Relaxed point defects in In7AlSb8 (F-43m)

Each is one defect in a periodic cell, named by the atoms that it adds and removes. Nearby atoms may have rearranged, and its site needn't be the most stable one. Unless it was free, the lattice is the bulk crystal's, which may come from another functional.

Ag in place of one In atom (AgAl4In27Sb32, charge -2), relaxed in r2SCAN+rVV10:
64
Lattice="0 12.9466 0 -12.9466 0 0 0 0 12.9466" pbc="T T T"
In -0.065 0.026 0.021
In -3.213 3.178 0.011
In -9.752 3.288 0.043
Al -12.918 6.435 0.034
In -6.478 6.464 0.011
In -3.226 9.71 0.009
Al -6.491 12.943 0.009
Sb -8.059 1.568 1.567
Sb -11.47 4.837 1.632
Sb -4.83 4.856 1.618
Sb -1.569 8.025 1.573
Sb -8.1 8.09 1.629
Sb -11.329 11.351 1.613
Sb -4.905 11.386 1.562
Sb -1.525 1.717 1.672
In -3.183 0.046 3.153
Ag -12.884 3.221 3.246
In -6.47 3.236 3.232
In -9.752 6.424 3.18
In -12.937 9.705 3.232
In -6.451 9.706 3.224
In -9.736 0.035 3.288
In -3.206 6.453 3.299
Sb -4.814 1.627 4.846
Sb -1.518 4.795 4.761
Sb -8.075 11.325 4.845
Sb -11.442 1.604 4.863
Sb -8.058 4.902 4.901
Sb -4.922 8.033 4.92
Sb -11.327 8.066 4.863
Sb -1.552 11.41 4.884
In -9.742 3.185 6.43
In -3.187 3.321 6.429
In -3.225 9.732 6.435
Al -12.894 0.019 6.453
In -6.457 0.02 6.453
Al -6.494 6.464 6.474
In -0.067 6.454 6.451
In -9.708 9.711 6.463
Sb -1.555 1.586 8.007
Sb -4.907 4.915 8.034
Sb -8.045 8.04 8.044
Sb -11.371 11.38 8.038
Sb -8.08 1.627 8.09
Sb -11.327 4.862 8.068
Sb -1.623 8.118 8.094
Sb -4.848 11.336 8.084
In -9.705 0.007 9.707
In -3.22 0.032 9.692
In -12.937 3.238 9.707
In -6.452 3.246 9.707
In -9.718 6.473 9.713
In -3.224 6.468 9.708
In -12.913 9.71 9.71
In -6.469 9.713 9.704
Sb -11.328 1.608 11.347
Sb -8.095 4.841 11.33
Sb -4.858 8.085 11.333
Sb -1.619 11.324 11.31
Sb -4.924 1.55 11.382
Sb -1.568 4.899 11.389
Sb -11.399 8.02 11.397
Sb -8.044 11.374 11.378
In -9.723 9.708 12.942

Ag in place of one In atom (AgAl4In27Sb32, charge -1, atomic moments summing to 0.6 μB), relaxed in r2SCAN+rVV10:
64
Lattice="0 12.9466 0 -12.9466 0 0 0 0 12.9466" pbc="T T T"
Al -6.487 0.005 0.009
In -0.019 0.048 0.038
In -3.224 3.228 0.004
In -9.751 3.292 0.049
Al -12.915 6.441 0.038
In -3.226 9.715 0.007
Sb -8.06 1.573 1.565
Sb -11.484 4.831 1.638
Sb -4.86 4.872 1.611
Sb -1.568 8.033 1.564
Sb -8.111 8.1 1.627
Sb -11.324 11.353 1.626
Sb -4.905 11.39 1.559
Sb -1.568 1.723 1.677
In -3.202 0.036 3.184
In -6.476 3.24 3.231
In -9.75 6.427 3.183
In -6.453 9.709 3.223
In -0.002 9.712 3.231
In -9.715 0.036 3.291
Ag -12.894 3.213 3.265
In -3.225 6.475 3.269
Sb -1.569 4.791 4.744
Sb -4.832 1.629 4.85
Sb -11.327 8.079 4.849
Sb -11.445 1.595 4.86
Sb -8.056 4.909 4.898
Sb -4.922 8.042 4.918
Sb -8.071 11.326 4.852
Sb -1.55 11.412 4.891
In -9.727 3.193 6.429
In -3.202 3.301 6.439
In -0.026 6.437 6.429
In -3.216 9.729 6.436
Al -12.892 0.015 6.459
In -6.452 0.014 6.466
Al -6.484 6.465 6.47
In -9.7 9.713 6.469
Sb -1.551 1.586 8.005
Sb -4.902 4.919 8.037
Sb -8.037 8.041 8.037
Sb -11.369 11.379 8.044
Sb -8.08 1.628 8.09
Sb -11.324 4.852 8.069
Sb -1.613 8.101 8.078
Sb -4.834 11.337 8.088
In -9.696 0.005 9.71
In -3.211 0.042 9.695
In -12.944 3.241 9.705
In -6.454 3.26 9.713
In -9.715 6.491 9.706
In -3.22 6.476 9.707
In -12.907 9.712 9.713
In -6.462 9.718 9.699
Sb -11.323 1.623 11.337
Sb -8.11 4.849 11.325
Sb -4.857 8.093 11.328
Sb -1.615 11.34 11.325
Sb -4.918 1.558 11.383
Sb -1.56 4.913 11.384
Sb -11.4 8.025 11.398
Sb -8.035 11.378 11.377
In -6.496 6.484 12.944
In -9.719 9.721 12.936

Ag in place of one In atom (AgAl4In27Sb32, atomic moments summing to 1.1 μB), relaxed in r2SCAN+rVV10:
64
Lattice="0 12.9466 0 -12.9466 0 0 0 0 12.9466" pbc="T T T"
Al -6.485 0.004 0.012
In -0.012 0.031 0.018
In -3.207 3.232 0.003
In -9.751 3.289 0.044
Al -12.912 6.444 0.025
In -3.228 9.714 0.008
Sb -8.055 1.579 1.564
Sb -11.489 4.83 1.636
Sb -4.852 4.858 1.613
Sb -1.557 8.033 1.559
Sb -8.106 8.087 1.624
Sb -11.323 11.33 1.615
Sb -4.904 11.387 1.563
Sb -1.55 1.694 1.686
In -3.203 0.024 3.193
In -6.473 3.234 3.235
In -9.753 6.422 3.178
In -3.207 6.465 3.243
In -6.457 9.704 3.215
In 0.001 9.708 3.234
In -9.731 0.039 3.25
Ag -12.891 3.207 3.263
Sb -4.83 1.625 4.849
Sb -1.548 4.782 4.781
Sb -11.321 8.075 4.847
Sb -11.455 1.58 4.891
Sb -8.055 4.907 4.89
Sb -4.909 8.025 4.918
Sb -8.088 11.33 4.851
Sb -1.558 11.394 4.892
In -9.732 3.223 6.429
In -0.014 6.455 6.443
In -3.225 9.724 6.442
In -6.458 0.016 6.457
In -3.207 3.284 6.453
Al -6.488 6.463 6.467
In -9.705 9.707 6.469
Al -12.928 12.942 6.477
Sb -1.561 1.577 8.023
Sb -4.906 4.915 8.033
Sb -8.036 8.039 8.037
Sb -11.368 11.376 8.043
Sb -8.087 1.622 8.087
Sb -11.323 4.857 8.086
Sb -1.621 8.097 8.087
Sb -4.848 11.332 8.088
In -9.7 0.002 9.709
In -3.224 0.03 9.7
In 0 3.235 9.704
In -6.455 3.256 9.711
In -9.706 6.491 9.709
In -3.228 6.469 9.706
In -12.909 9.709 9.71
In -6.47 9.717 9.7
Sb -11.321 1.622 11.337
Sb -8.103 4.845 11.329
Sb -4.854 8.092 11.329
Sb -1.619 11.332 11.323
Sb -4.91 1.555 11.394
Sb -1.556 4.912 11.38
Sb -11.393 8.025 11.393
Sb -8.032 11.381 11.378
In -6.485 6.482 12.936
In -9.705 9.71 12.923
